Relaxed surfaces of Ga2CdSnP4 (I-4)

Miller indices refer to the conventional cell with roughly a = 5.7 Å, c = 11.2 Å. A slab's termination, or an adsorbate's site, needn't be the most stable one. Unless it was free, the lattice is the bulk crystal's, which may come from another functional.

A (102) slab (6 Cd, 12 Ga, 24 P and 6 Sn atoms), relaxed in r2SCAN+rVV10 with the first 16 atoms held:
48
Lattice="5.6544 0 0 0 15.9395 0 0 0 24.5412" pbc="T T F"
P 1.403 0.056 11.175
Ga 2.827 1.952 11.279
P 1.555 3.957 11.276
Ga 2.827 5.937 11.279
Sn 2.827 9.922 11.279
P 1.272 11.911 11.291
Cd 2.827 13.907 11.279
P 1.424 7.825 11.374
P 4.23 6.019 13.167
P 4.099 1.935 13.283
Cd 0 3.931 13.271
Ga 0 7.916 13.271
P 4.382 9.92 13.268
Ga 0 11.901 13.271
Sn 0 15.886 13.271
P 4.252 13.789 13.366
P 1.498 7.973 6.931
P 1.186 4.179 7.03
P 1.175 15.849 7.136
P 1.246 11.8 7.244
Cd 2.444 2.064 7.597
Ga 2.43 6.023 7.719
Ga 2.471 9.863 7.727
Sn 2.482 13.888 7.801
Cd 0.122 7.933 9.122
Ga 0.048 0.018 9.221
Sn 0.018 3.964 9.236
P 4.253 9.991 9.204
P 4.253 1.872 9.346
P 4.145 5.983 9.324
Ga 5.64 11.895 9.275
P 4.443 13.933 9.296
P 1.454 11.969 15.144
P 1.327 7.928 15.245
P 1.453 3.794 15.344
Sn 2.813 5.892 15.271
Ga 2.845 13.916 15.314
P 1.537 15.888 15.304
Ga 2.899 1.899 15.365
Cd 2.925 9.9 15.4
Ga 5.283 3.891 16.763
Ga 5.309 7.861 16.821
Sn 5.265 11.852 16.835
Cd 5.255 15.857 16.947
P 4.052 2.073 17.393
P 4.199 5.903 17.385
P 3.873 13.772 17.452
P 4.278 9.747 17.653

A (100) slab (4 Cd, 8 Ga, 16 P and 4 Sn atoms), relaxed in r2SCAN+rVV10:
32
Lattice="5.6544 0 0 0 11.2328 0 0 0 25.6673" pbc="T T F"
P 4.949 7.612 7.215
P 0.929 9.162 7.328
Sn 0.305 5.586 8.531
Ga 2.943 8.297 8.527
Cd 2.208 3.487 8.781
Ga 0.257 10.655 8.954
P 1.234 1.36 9.906
P 4.018 9.855 9.932
P 4.275 4.294 10.045
P 1.71 7.01 10.075
Ga 5.572 2.797 11.34
Cd 0.03 8.433 11.326
Sn 2.763 0.081 11.5
Ga 2.903 5.596 11.463
P 1.417 4.18 12.655
P 4.34 1.465 12.835
P 4.142 7.081 12.832
P 1.41 9.796 13.012
Sn 0.064 5.698 14.168
Ga 5.578 11.212 14.204
Cd 2.797 2.816 14.341
Ga 2.909 8.413 14.327
P 1.117 1.394 15.593
P 4.207 9.91 15.622
P 4.463 4.239 15.735
P 1.593 6.976 15.761
Ga 2.57 5.038 16.713
Cd 0.619 9.103 16.887
Ga 5.538 2.681 17.14
Sn 2.522 11.203 17.136
P 1.898 3.545 18.339
P 3.532 1.996 18.452

A (110) slab (3 Cd, 6 Ga, 12 P and 3 Sn atoms), relaxed in r2SCAN+rVV10 with the first 8 atoms held:
24
Lattice="6.8942 0 0 -2.2566 6.5144 0 0 0 24.5756" pbc="T T F"
P -1.045 5.784 11.188
Ga 3.447 0 11.281
Cd -1.128 3.257 11.281
P 3.405 2.352 11.373
P 2.276 5.629 13.172
Sn 0 0 13.28
Ga 2.319 3.257 13.28
P 0.064 2.522 13.387
P 3.422 2.62 7.099
P -1.358 5.711 7.164
Cd 3.141 0.172 7.634
Ga 5.439 3.517 7.746
P -0.031 2.351 9.169
Sn 2.321 3.257 9.226
Ga -2.227 6.48 9.178
P 2.409 5.767 9.419
P 3.547 2.463 15.186
Ga -1.12 3.244 15.311
P -1.151 5.61 15.388
Cd 1.259 6.437 15.375
Ga 6.551 0.145 16.853
Sn 2.083 3.483 16.901
P -0.169 2.448 17.385
P 2.324 5.796 17.727

A (211) slab (5 Cd, 10 Ga, 20 P and 5 Sn atoms), relaxed in r2SCAN+rVV10 with the first 15 atoms held:
40
Lattice="6.8942 0 0 -0.0621 10.558 0 0 0 26.4603" pbc="T T F"
P 2.321 2.222 11.069
Ga 3.385 8.287 11.507
P 1.149 8.928 11.869
Sn 2.257 4.515 12.124
P 6.789 5.294 12.559
Cd 1.128 0.743 12.741
P 5.662 1.617 12.998
Ga 6.832 7.53 13.357
P 4.577 8.251 13.536
Ga 5.704 3.758 13.974
P 3.468 4.399 14.336
Sn 4.513 10.544 14.591
P 2.213 0.766 15.026
Cd 3.385 6.773 15.208
P 1.024 7.646 15.465
Sn 4.708 3.9 7.295
P 2.127 3.844 7.501
P 0.857 0.193 7.831
P 6.757 6.859 8.329
Cd 3.058 10.16 8.36
Ga 1.794 5.738 8.763
Ga 1.139 2.281 8.982
P 5.759 2.85 9.376
Sn 0.058 9.032 9.564
Cd 5.772 5.317 10.186
P 4.611 9.827 10.185
P 3.35 6.149 10.515
Ga 4.575 1.563 10.905
Ga 2.307 2.989 15.92
P 0.027 3.694 16.054
Ga 1.079 9.722 16.52
P 5.676 10.481 16.885
Sn 0.157 6.012 17.058
Cd 5.239 2.409 17.451
P 4.712 6.69 17.477
Ga 4.203 8.885 17.756
P 2.965 3.077 18.205
Ga 3.092 5.353 18.351
P 2.073 9.005 18.624
P 1.474 6.885 19.087
